Relaxed structures from a DFT study of InEt3 adsorbed on bare Cu(111)

They can include metastable forms and reference structures, such as a clean host or a free molecule. Learned potentials proposed many of the starting structures, and made any amorphous part.

The free adsorbate (C6H15In), relaxed in rev-vdW-DF2:
22
C6H15In
In -0.002 0.005 0.003
C -2.847 -0.173 -1.364
C -2.066 -0.738 -0.176
H -3.876 -0.567 -1.411
H -2.364 -0.416 -2.323
H -2.924 0.924 -1.317
H -2.01 -1.838 -0.225
H -2.572 -0.509 0.776
C 0.645 -1.768 2.539
C 1.297 -0.734 1.62
H 0.324 -2.663 1.984
H 1.33 -2.109 3.334
H -0.251 -1.366 3.036
H 2.204 -1.142 1.143
H 1.632 0.148 2.19
C 2.207 1.928 -1.185
C 0.763 1.487 -1.433
H 2.33 2.387 -0.193
H 2.907 1.079 -1.231
H 2.549 2.669 -1.928
H 0.649 1.049 -2.438
H 0.075 2.348 -1.404

The free adsorbate (C6H15In), relaxed in vdW-DF2:
22
C6H15In
In 0 0.005 0.002
C -2.898 -0.181 -1.381
C -2.116 -0.759 -0.185
H -3.919 -0.577 -1.429
H -2.415 -0.419 -2.333
H -2.976 0.908 -1.324
H -2.052 -1.85 -0.245
H -2.616 -0.53 0.76
C 0.656 -1.793 2.584
C 1.327 -0.755 1.661
H 0.335 -2.678 2.029
H 1.334 -2.134 3.374
H -0.231 -1.383 3.074
H 2.22 -1.17 1.185
H 1.657 0.121 2.227
C 2.244 1.962 -1.211
C 0.787 1.528 -1.466
H 2.364 2.414 -0.223
H 2.932 1.114 -1.262
H 2.584 2.7 -1.948
H 0.675 1.092 -2.463
H 0.108 2.385 -1.426

A slab (C6Cu108H15In), relaxed in rev-vdW-DF2 with the first 54 atoms held:
130
Lattice="13.2553 0 0 -6.6277 11.4794 0 0 0 30.399" pbc="T T F"
Cu 2.946 0 5.066
Cu 7.364 0 5.066
Cu 11.783 0 5.066
Cu 0.737 1.276 5.066
Cu 5.155 1.276 5.066
Cu 9.574 1.276 5.066
Cu -1.473 2.551 5.066
Cu 2.946 2.551 5.066
Cu 7.364 2.551 5.066
Cu 0.737 3.826 5.066
Cu 5.155 3.826 5.066
Cu 9.574 3.826 5.066
Cu -1.473 5.102 5.066
Cu 2.946 5.102 5.066
Cu 7.364 5.102 5.066
Cu -3.682 6.378 5.066
Cu 0.737 6.378 5.066
Cu 5.155 6.378 5.066
Cu -1.473 7.654 5.066
Cu 2.946 7.654 5.066
Cu 7.364 7.654 5.066
Cu -3.682 8.928 5.066
Cu 0.737 8.928 5.066
Cu 5.155 8.928 5.066
Cu -5.891 10.204 5.066
Cu -1.473 10.204 5.066
Cu 2.946 10.204 5.066
Cu 1.473 0 7.15
Cu 5.891 0 7.15
Cu 10.309 0 7.15
Cu -0.737 1.276 7.15
Cu 3.682 1.276 7.15
Cu 8.1 1.276 7.15
Cu 1.473 2.551 7.15
Cu 5.891 2.551 7.15
Cu 10.309 2.551 7.15
Cu -0.737 3.826 7.15
Cu 3.682 3.826 7.15
Cu 8.1 3.826 7.15
Cu -2.946 5.102 7.15
Cu 1.473 5.102 7.15
Cu 5.891 5.102 7.15
Cu -0.737 6.378 7.15
Cu 3.682 6.378 7.15
Cu 8.1 6.378 7.15
Cu -2.946 7.654 7.15
Cu 1.473 7.654 7.15
Cu 5.891 7.654 7.15
Cu -5.155 8.928 7.15
Cu -0.737 8.928 7.15
Cu 3.682 8.928 7.15
Cu -2.946 10.204 7.15
Cu 1.473 10.204 7.15
Cu 5.891 10.204 7.15
Cu 6.627 1.244 9.24
Cu 2.203 1.261 9.214
Cu 11.04 1.255 9.2
Cu -0.011 2.536 9.219
Cu 4.409 2.54 9.208
Cu 8.829 2.534 9.211
Cu 2.203 3.815 9.216
Cu 6.618 3.81 9.217
Cu 11.034 3.807 9.208
Cu -0.014 5.087 9.214
Cu 4.408 5.091 9.22
Cu 8.828 5.076 9.225
Cu -2.223 6.356 9.21
Cu 2.198 6.363 9.215
Cu 6.617 6.361 9.22
Cu 4.41 7.641 9.215
Cu 8.825 7.631 9.216
Cu -0.003 7.657 9.242
Cu -2.218 8.914 9.223
Cu 2.181 8.915 9.239
Cu 6.621 8.912 9.222
Cu -4.431 10.188 9.218
Cu -0.013 10.187 9.211
Cu 4.413 10.19 9.213
Cu -2.212 11.453 9.231
Cu 2.195 11.467 9.233
Cu 6.617 11.464 9.224
Cu 0.735 1.252 11.284
Cu 5.118 1.276 11.261
Cu 9.568 1.252 11.288
Cu 2.928 2.533 11.288
Cu 7.346 2.528 11.28
Cu 11.782 2.528 11.271
Cu 0.733 3.814 11.273
Cu 5.137 3.811 11.285
Cu 9.562 3.8 11.312
Cu -1.489 5.077 11.283
Cu 2.931 5.084 11.291
Cu 7.348 5.074 11.29
Cu 9.548 6.344 11.292
Cu 0.722 6.363 11.273
Cu 5.138 6.357 11.29
Cu -1.513 7.597 11.266
Cu 2.929 7.631 11.272
Cu 7.348 7.626 11.291
Cu -3.71 8.899 11.282
Cu 5.149 8.902 11.29
Cu -1.501 10.164 11.308
Cu 2.979 10.179 11.266
Cu 7.348 10.181 11.293
Cu 0.731 11.434 11.324
Cu -3.699 11.454 11.286
Cu 5.148 11.468 11.31
Cu 0.687 8.958 11.387
C 0.123 10.108 13.131
H 0.478 11.14 13.35
H -0.958 10.144 13.385
In 10.484 2.357 13.603
H 7.137 2.18 13.732
H -1.332 5.317 13.955
H 0.471 8.112 14.001
H 1.915 9.143 13.968
H -0.135 3.075 14.111
C 0.823 9.149 14.11
H 8.819 0.484 14.705
C -1.052 3.273 14.685
C 7.522 2.243 14.769
C 8.876 1.563 14.915
C -1.267 4.766 14.911
H 7.564 3.314 15.02
H 0.621 9.461 15.151
H 6.756 1.782 15.418
H -2.192 4.978 15.471
H -0.432 5.213 15.479
H -0.994 2.719 15.635
H 9.281 1.684 15.932

A slab (C6Cu108H15In), relaxed in vdW-DF2 with the first 54 atoms held:
130
Lattice="13.7917 0 0 -6.8958 11.9439 0 0 0 31.629" pbc="T T F"
Cu 3.065 0 5.271
Cu 7.662 0 5.271
Cu 12.259 0 5.271
Cu 0.766 1.327 5.271
Cu 5.363 1.327 5.271
Cu 9.961 1.327 5.271
Cu -1.533 2.655 5.271
Cu 3.065 2.655 5.271
Cu 7.662 2.655 5.271
Cu 0.767 3.981 5.271
Cu 5.363 3.981 5.271
Cu 9.961 3.981 5.271
Cu -1.533 5.308 5.271
Cu 3.065 5.308 5.271
Cu 7.662 5.308 5.271
Cu -3.831 6.636 5.271
Cu 0.766 6.636 5.271
Cu 5.363 6.636 5.271
Cu -1.533 7.963 5.271
Cu 3.065 7.963 5.271
Cu 7.662 7.963 5.271
Cu -3.831 9.289 5.271
Cu 0.767 9.289 5.271
Cu 5.363 9.289 5.271
Cu -6.13 10.617 5.271
Cu -1.533 10.617 5.271
Cu 3.065 10.617 5.271
Cu 1.533 0 7.439
Cu 6.13 0 7.439
Cu 10.726 0 7.439
Cu -0.766 1.327 7.439
Cu 3.831 1.327 7.439
Cu 8.428 1.327 7.439
Cu 1.533 2.655 7.439
Cu 6.13 2.655 7.439
Cu 10.726 2.655 7.439
Cu -0.766 3.981 7.439
Cu 3.831 3.981 7.439
Cu 8.428 3.981 7.439
Cu -3.065 5.308 7.439
Cu 1.533 5.308 7.439
Cu 6.13 5.308 7.439
Cu -0.767 6.636 7.439
Cu 3.831 6.636 7.439
Cu 8.428 6.636 7.439
Cu -3.065 7.963 7.439
Cu 1.533 7.963 7.439
Cu 6.13 7.963 7.439
Cu -5.363 9.289 7.439
Cu -0.767 9.289 7.439
Cu 3.831 9.289 7.439
Cu -3.065 10.617 7.439
Cu 1.533 10.617 7.439
Cu 6.13 10.617 7.439
Cu 2.282 1.299 9.587
Cu 6.878 1.297 9.585
Cu 11.476 1.295 9.573
Cu -0.027 2.628 9.595
Cu 4.58 2.629 9.587
Cu 9.18 2.625 9.583
Cu 11.471 3.949 9.582
Cu 2.286 3.953 9.583
Cu 6.88 3.954 9.588
Cu -0.02 5.282 9.581
Cu 4.582 5.283 9.586
Cu 9.186 5.268 9.599
Cu -2.314 6.61 9.582
Cu 2.279 6.613 9.585
Cu 6.88 6.608 9.59
Cu 4.579 7.941 9.584
Cu 9.175 7.933 9.587
Cu -0.002 7.961 9.624
Cu -2.312 9.261 9.585
Cu 2.249 9.262 9.624
Cu 6.88 9.262 9.59
Cu -4.616 10.59 9.587
Cu -0.006 10.562 9.612
Cu 4.578 10.586 9.59
Cu -2.31 11.916 9.584
Cu 2.285 11.918 9.596
Cu 6.876 11.914 9.591
Cu 0.746 1.284 11.746
Cu 5.33 1.289 11.744
Cu 7.624 2.622 11.738
Cu 0.749 3.935 11.736
Cu -1.556 5.278 11.718
Cu 3.045 5.262 11.746
Cu 0.747 6.572 11.718
Cu 5.346 6.591 11.749
Cu 9.927 6.588 11.747
Cu -1.578 7.917 11.723
Cu 3.061 7.91 11.722
Cu -3.866 9.247 11.746
Cu -1.585 10.589 11.721
Cu 3.052 10.578 11.729
Cu -3.863 11.906 11.749
Cu 0.737 11.918 11.707
Cu 9.945 1.287 11.759
Cu 3.041 2.614 11.752
Cu 12.241 2.606 11.756
Cu 5.334 3.942 11.75
Cu 9.934 3.935 11.802
Cu 7.64 5.265 11.753
Cu 7.636 7.921 11.754
Cu 5.343 9.248 11.751
Cu 7.637 10.572 11.752
Cu 5.347 11.903 11.764
Cu 0.727 9.251 12.111
In 10.841 2.432 14.206
C 0.583 9.32 14.166
H -1.703 5.609 14.443
H -0.486 9.29 14.382
H 0.958 10.311 14.429
H 7.494 1.815 14.501
H 0.975 7.213 14.641
H 2.415 8.231 14.688
C 1.343 8.209 14.902
H 9.389 0.175 15.001
H -0.453 3.452 14.952
C 9.374 1.178 15.431
C -1.43 3.655 15.396
C -1.732 5.161 15.442
C 7.948 1.746 15.495
H 7.925 2.748 15.934
H -2.719 5.372 15.863
H 1.223 8.327 15.989
H 7.294 1.109 16.103
H -0.994 5.695 16.054
H 9.836 1.135 16.42
H -1.461 3.207 16.393
